Relaxed surfaces of Zn3InGaO6 (R3m)

Miller indices refer to the conventional cell with roughly a = 3.3 Å, c = 42.1 Å. A slab's termination, or an adsorbate's site, needn't be the most stable one. Unless it was free, the lattice is the bulk crystal's, which may come from another functional.

A (10-11) slab (4 Ga, 4 In, 24 O and 12 Zn atoms), relaxed in r2SCAN with the first 22 atoms held:
44
Lattice="3.288 0 0 -1.644 13.8302 0 0 0 24.6075" pbc="T T F"
O 0 9.796 10.011
Zn 0 7.839 10.145
O 0 4.676 10.363
Ga 0 2.709 10.498
O 0 0.752 10.633
In 1.644 10.938 10.884
O 1.644 7.305 11.134
Zn 1.644 5.339 11.269
O 1.644 2.783 11.445
Zn 1.644 0.207 11.622
O 0 12.089 11.756
O 1.644 9.992 12.852
Zn 1.644 8.035 12.986
O 1.644 4.871 13.204
Ga 1.644 2.904 13.339
O 1.644 0.947 13.474
In 0 11.133 13.724
O 0 7.501 13.974
Zn 0 5.535 14.11
O 0 2.978 14.285
Zn 0 0.402 14.463
O 1.644 12.284 14.597
O 1.644 9.662 7.217
O 1.644 4.32 7.398
O 1.644 0.679 7.667
Ga 1.644 2.509 7.746
Zn 1.644 7.836 7.668
In 0 10.722 8.054
Zn 0 4.968 8.308
O 0 7.038 8.252
Zn 0 0.115 8.658
O 0 2.599 8.661
O 1.644 11.934 8.813
O 0 10.298 15.791
Zn 0 8.327 15.904
O 0 5.025 16.079
O 0 1.02 16.285
Ga 0 3.048 16.277
Zn 1.644 5.86 16.618
In 1.644 11.535 16.607
O 1.644 7.706 16.678
Zn 1.644 0.606 17.147
O 1.644 2.938 17.113
O 0 12.527 17.486

A (11-20) slab (7 Ga, 7 In, 42 O and 21 Zn atoms), relaxed in r2SCAN:
77
Lattice="5.695 0 0 1.8983 13.7976 0 0 0 24.204" pbc="T T F"
O 3.717 0.784 7.052
O 3.618 4.424 7.07
O 1.718 11.861 7.141
O 5.745 2.821 7.193
O 3.978 9.712 7.16
Ga 3.901 2.614 7.272
Zn 5.503 4.98 7.337
O 5.704 6.885 7.279
In 5.701 10.78 7.306
Zn 7.283 13.746 7.394
Zn 4.127 7.849 7.511
Zn 2.799 0.132 8.745
O 0.877 0.607 8.748
Zn 2.852 5.13 8.737
In 2.854 10.793 8.721
Ga 0.945 2.625 8.786
O 2.909 7.126 8.824
Zn 6.7 7.626 8.786
O 6.694 9.637 8.807
O 4.718 11.934 8.804
O 2.825 2.519 8.89
O 0.982 4.593 8.922
O 3.793 0.586 10.444
O 3.811 4.563 10.443
O 3.815 9.717 10.417
O 1.907 11.848 10.418
Zn 5.694 0.021 10.468
O 5.703 2.538 10.466
Ga 3.811 2.581 10.476
Zn 5.693 5.188 10.501
O 5.721 7.162 10.479
Zn 3.83 7.746 10.495
In 5.709 10.78 10.462
Zn 2.867 0.009 12.102
O 0.967 0.591 12.102
Ga 0.957 2.577 12.102
O 2.857 2.58 12.102
O 0.966 4.546 12.102
Zn 2.862 5.142 12.102
O 2.868 7.131 12.102
Zn 6.676 7.75 12.102
O 6.67 9.714 12.102
In 2.863 10.784 12.102
O 4.757 11.845 12.102
Zn 5.694 0.021 13.736
O 5.703 2.538 13.738
Ga 3.811 2.581 13.728
Zn 5.693 5.188 13.703
O 5.721 7.162 13.725
Zn 3.83 7.746 13.71
In 5.709 10.78 13.742
O 3.793 0.586 13.76
O 3.811 4.563 13.761
O 3.815 9.717 13.787
O 1.907 11.848 13.786
O 2.825 2.519 15.314
O 0.982 4.593 15.282
Ga 0.945 2.625 15.418
O 2.909 7.126 15.38
Zn 6.7 7.626 15.418
O 6.694 9.637 15.397
O 4.718 11.934 15.4
Zn 2.799 0.132 15.459
O 0.877 0.607 15.456
Zn 2.852 5.13 15.467
In 2.854 10.793 15.483
Zn 4.127 7.849 16.693
Zn 7.283 13.746 16.81
Ga 3.901 2.614 16.932
Zn 5.503 4.98 16.867
O 5.704 6.885 16.925
In 5.701 10.78 16.898
O 5.745 2.821 17.011
O 3.978 9.712 17.044
O 3.618 4.424 17.134
O 1.718 11.861 17.063
O 3.717 0.784 17.152

A (11-23) slab (7 Ga, 7 In, 42 O and 21 Zn atoms), relaxed in r2SCAN with the first 29 atoms held:
77
Lattice="5.695 0 0 -0.9492 13.8952 0 0 0 25.5361" pbc="T T F"
O 0 2.186 10.74
Ga 3.797 2.178 10.739
O 3.797 4.135 10.973
Zn 0 4.731 11.044
O 0 6.688 11.277
Zn 3.797 7.284 11.348
O 3.797 9.232 11.58
In 0 10.303 11.708
O 1.898 11.384 11.836
O 0.949 0.035 12.14
Zn 1.898 13.323 12.067
Ga 0.949 1.983 12.372
O 2.848 1.992 12.373
O 0.949 3.941 12.605
Zn 2.848 4.536 12.676
O 2.848 6.493 12.909
Zn 0.949 7.089 12.98
O 0.949 9.037 13.212
In 2.848 10.109 13.34
O 4.746 11.189 13.469
Zn 4.746 13.129 13.7
O 2.848 13.736 13.772
O 0 1.797 14.005
Ga 3.797 1.789 14.004
O 3.797 3.746 14.238
Zn 0 4.342 14.308
O 0 6.299 14.542
Zn 3.797 6.895 14.613
O 3.797 8.843 14.845
O 3.566 0.816 7.079
Zn 5.353 0.492 7.483
O -0.044 2.495 7.536
Ga 3.778 2.631 7.571
O 3.655 4.449 7.583
Zn -0.299 5.154 7.979
O -0.005 6.994 8.075
O 3.973 9.726 8.289
Zn 4.07 7.858 8.448
O 1.765 11.761 8.527
In 0.034 10.715 8.581
Zn 1.833 13.691 8.704
O 0.89 0.318 8.838
Ga 0.917 2.448 9.116
O 2.774 2.375 9.162
O 0.914 4.376 9.301
Zn 2.823 4.914 9.376
O 2.881 6.874 9.601
Zn 0.983 7.432 9.719
O 1.001 9.393 9.932
In 2.846 10.547 10.03
O 4.719 11.61 10.224
O 3.769 0.221 10.408
Zn 4.711 13.533 10.515
In -0.001 9.889 14.989
O 1.893 11.004 15.112
Zn 1.869 12.944 15.444
O -0.035 13.53 15.424
O 2.841 1.558 15.57
Ga 0.968 1.615 15.679
O 0.996 3.577 15.781
Zn 2.865 4.08 16.045
O 2.906 6.057 16.17
Zn 1.003 6.574 16.276
O 0.966 8.542 16.379
O 4.694 10.83 16.734
In 2.802 9.709 16.761
Zn 4.514 12.717 16.758
O 2.824 13.481 17.118
Ga 3.928 1.417 17.177
O 0.083 1.605 17.289
Zn -0.161 3.756 17.427
O 3.645 3.182 17.606
Zn 4.141 6.616 17.563
O 0.026 5.633 17.676
O 4.004 8.416 18.075
In 0.028 9.472 18.134
O 1.721 10.41 18.416

A (01-12) slab (8 Ga, 8 In, 48 O and 24 Zn atoms), relaxed in r2SCAN with the first 38 atoms held:
88
Lattice="6.576 0 0 0 13.9275 0 0 0 25.6237" pbc="T T F"
Ga 1.644 1.914 10.756
Ga 4.932 1.914 10.756
O 1.644 3.867 11.025
O 4.932 3.867 11.025
O 0 11.228 11.08
O 3.288 11.228 11.08
Zn 0 13.163 11.346
Zn 3.288 13.163 11.346
Zn 1.644 7.008 11.457
Zn 4.932 7.008 11.457
O 0 1.793 11.698
O 3.288 1.793 11.698
O 1.644 8.952 11.724
O 4.932 8.952 11.724
Zn 0 4.332 12.047
Zn 3.288 4.332 12.047
O 0 6.284 12.316
O 3.288 6.284 12.316
In 0 9.891 12.812
In 3.288 9.891 12.812
O 0 13.51 13.31
O 3.288 13.51 13.31
Ga 0 1.526 13.577
Ga 3.288 1.526 13.577
O 0 3.479 13.846
O 3.288 3.479 13.846
O 1.644 10.84 13.901
O 4.932 10.84 13.901
Zn 1.644 12.775 14.167
Zn 4.932 12.775 14.167
Zn 0 6.62 14.278
Zn 3.288 6.62 14.278
O 1.644 1.405 14.519
O 4.932 1.405 14.519
O 0 8.564 14.545
O 3.288 8.564 14.545
Zn 1.644 3.943 14.868
Zn 4.932 3.943 14.868
O 3.288 0.618 7.472
O 0 0.485 7.554
In 0 11.202 7.564
Ga 0 2.266 8.005
Ga 3.288 2.357 8.003
O 0 4.107 8.015
O 3.288 4.182 8.068
O 1.738 11.771 8.263
O 4.838 11.771 8.263
Zn 1.722 13.749 8.395
Zn 4.854 13.749 8.395
O 0 9.407 8.777
O 1.644 2.186 8.929
O 4.932 2.186 8.929
Zn 0 7.519 9.011
O 3.288 9.258 9.046
Zn 1.616 4.577 9.082
Zn 4.96 4.577 9.082
Zn 3.288 7.42 9.091
O 1.602 6.579 9.445
O 4.974 6.579 9.445
In 1.706 10.334 9.973
In 4.87 10.334 9.973
O 1.65 13.887 10.44
O 4.926 13.887 10.44
O 1.639 5.886 15.079
O 4.937 5.886 15.079
In 1.598 9.529 15.697
In 4.978 9.529 15.697
O 1.625 13.097 16.109
O 4.951 13.097 16.109
Ga 1.706 1.137 16.483
Ga 4.87 1.137 16.483
O 0 10.507 16.625
Zn 0 12.325 16.631
O 1.811 3.119 16.665
O 4.765 3.119 16.665
O 3.288 10.413 16.843
Zn 3.288 12.4 16.822
Zn 1.427 6.153 17.068
Zn 5.149 6.153 17.068
O 3.288 0.727 17.341
O 0 1.272 17.252
O 1.448 8.091 17.322
O 5.128 8.091 17.322
Zn 3.288 4.043 17.415
Zn 0 3.322 17.452
O 0 5.171 17.827
O 3.288 5.884 17.843
In 3.288 8.241 17.954
